Relaxed structures: Sr3GeO

In Sr3GeO, every Ge atom was replaced by Si or Sn. Each began in the structure of Sr3GeO, and the atoms and the lattice relaxed within its symmetry.

Sr3GeO (Imma), relaxed in LDA (our DFT code):
{"group": "Imma", "cell": {"a": 6.964, "b": 9.863, "c": 7.002}, "sites": [["Ge", "4e", 0, 0.25, 0.5047], ["O", "4a", 0, 0, 0], ["Sr", "4e", 0, 0.25, 0.0619], ["Sr", "8g", 0.25, 0.0321, 0.75]]}

Sr3GeO (Imma), relaxed in r2SCAN+D3(BJ) (our DFT code):
{"group": "Imma", "cell": {"a": 7.079, "b": 10.036, "c": 7.121}, "sites": [["Ge", "4e", 0, 0.25, 0.5044], ["O", "4a", 0, 0, 0], ["Sr", "4e", 0, 0.25, 0.0613], ["Sr", "8g", 0.25, 0.0318, 0.75]]}

Sr3GeO (Imma), relaxed in revPBE0 (our DFT code):
{"group": "Imma", "cell": {"a": 7.169, "b": 10.166, "c": 7.202}, "sites": [["Ge", "4e", 0, 0.25, 0.4958], ["O", "4a", 0, 0, 0], ["Sr", "4e", 0, 0.25, 0.9403], ["Sr", "8g", 0.25, 0.031, 0.25]]}

Sr3GeO (Imma), relaxed in HSE06 (VASP):
{"group": "Imma", "cell": {"a": 7.132, "b": 10.112, "c": 7.167}, "sites": [["Ge", "4e", 0, 0.25, 0.4956], ["O", "4a", 0, 0, 0], ["Sr", "4e", 0, 0.25, 0.9395], ["Sr", "8g", 0.25, 0.0314, 0.25]]}

Sr3SiO (Imma), relaxed in r2SCAN (our DFT code):
{"group": "Imma", "cell": {"a": 7.106, "b": 10.076, "c": 7.148}, "sites": [["O", "4a", 0, 0, 0], ["Si", "4e", 0, 0.25, 0.5044], ["Sr", "4e", 0, 0.25, 0.0608], ["Sr", "8g", 0.25, 0.0316, 0.75]]}

Sr3SiO (Imma), relaxed in LDA (our DFT code):
{"group": "Imma", "cell": {"a": 6.951, "b": 9.845, "c": 6.992}, "sites": [["O", "4a", 0, 0, 0], ["Si", "4e", 0, 0.25, 0.5042], ["Sr", "4e", 0, 0.25, 0.0601], ["Sr", "8g", 0.25, 0.0311, 0.75]]}

Sr3SiO (Imma), relaxed in r2SCAN+D3(BJ) (our DFT code):
{"group": "Imma", "cell": {"a": 7.067, "b": 10.017, "c": 7.112}, "sites": [["O", "4a", 0, 0, 0], ["Si", "4e", 0, 0.25, 0.504], ["Sr", "4e", 0, 0.25, 0.06], ["Sr", "8g", 0.25, 0.0311, 0.75]]}

Sr3SiO (Imma), relaxed in OFR2 (VASP):
{"group": "Imma", "cell": {"a": 7.067, "b": 10.023, "c": 7.109}, "sites": [["O", "4a", 0, 0, 0], ["Si", "4e", 0, 0.25, 0.5052], ["Sr", "4e", 0, 0.25, 0.0639], ["Sr", "8g", 0.25, 0.0333, 0.75]]}

Sr3SiO (Imma), relaxed in revPBE0 (our DFT code):
{"group": "Imma", "cell": {"a": 7.143, "b": 10.133, "c": 7.179}, "sites": [["O", "4a", 0, 0, 0], ["Si", "4e", 0, 0.25, 0.4955], ["Sr", "4e", 0, 0.25, 0.9388], ["Sr", "8g", 0.25, 0.0319, 0.25]]}

Sr3SnO (Pm-3m), relaxed in r2SCAN+D3(BJ) (our DFT code):
{"group": "Pm-3m", "cell": {"a": 5.117}, "sites": [["O", "1a", 0, 0, 0], ["Sn", "1b", 0.5, 0.5, 0.5], ["Sr", "3d", 0, 0, 0.5]]}

Sr3SnO (Pm-3m), relaxed in revPBE0 (our DFT code):
{"group": "Pm-3m", "cell": {"a": 5.182}, "sites": [["O", "1a", 0, 0, 0], ["Sn", "1b", 0.5, 0.5, 0.5], ["Sr", "3d", 0, 0, 0.5]]}
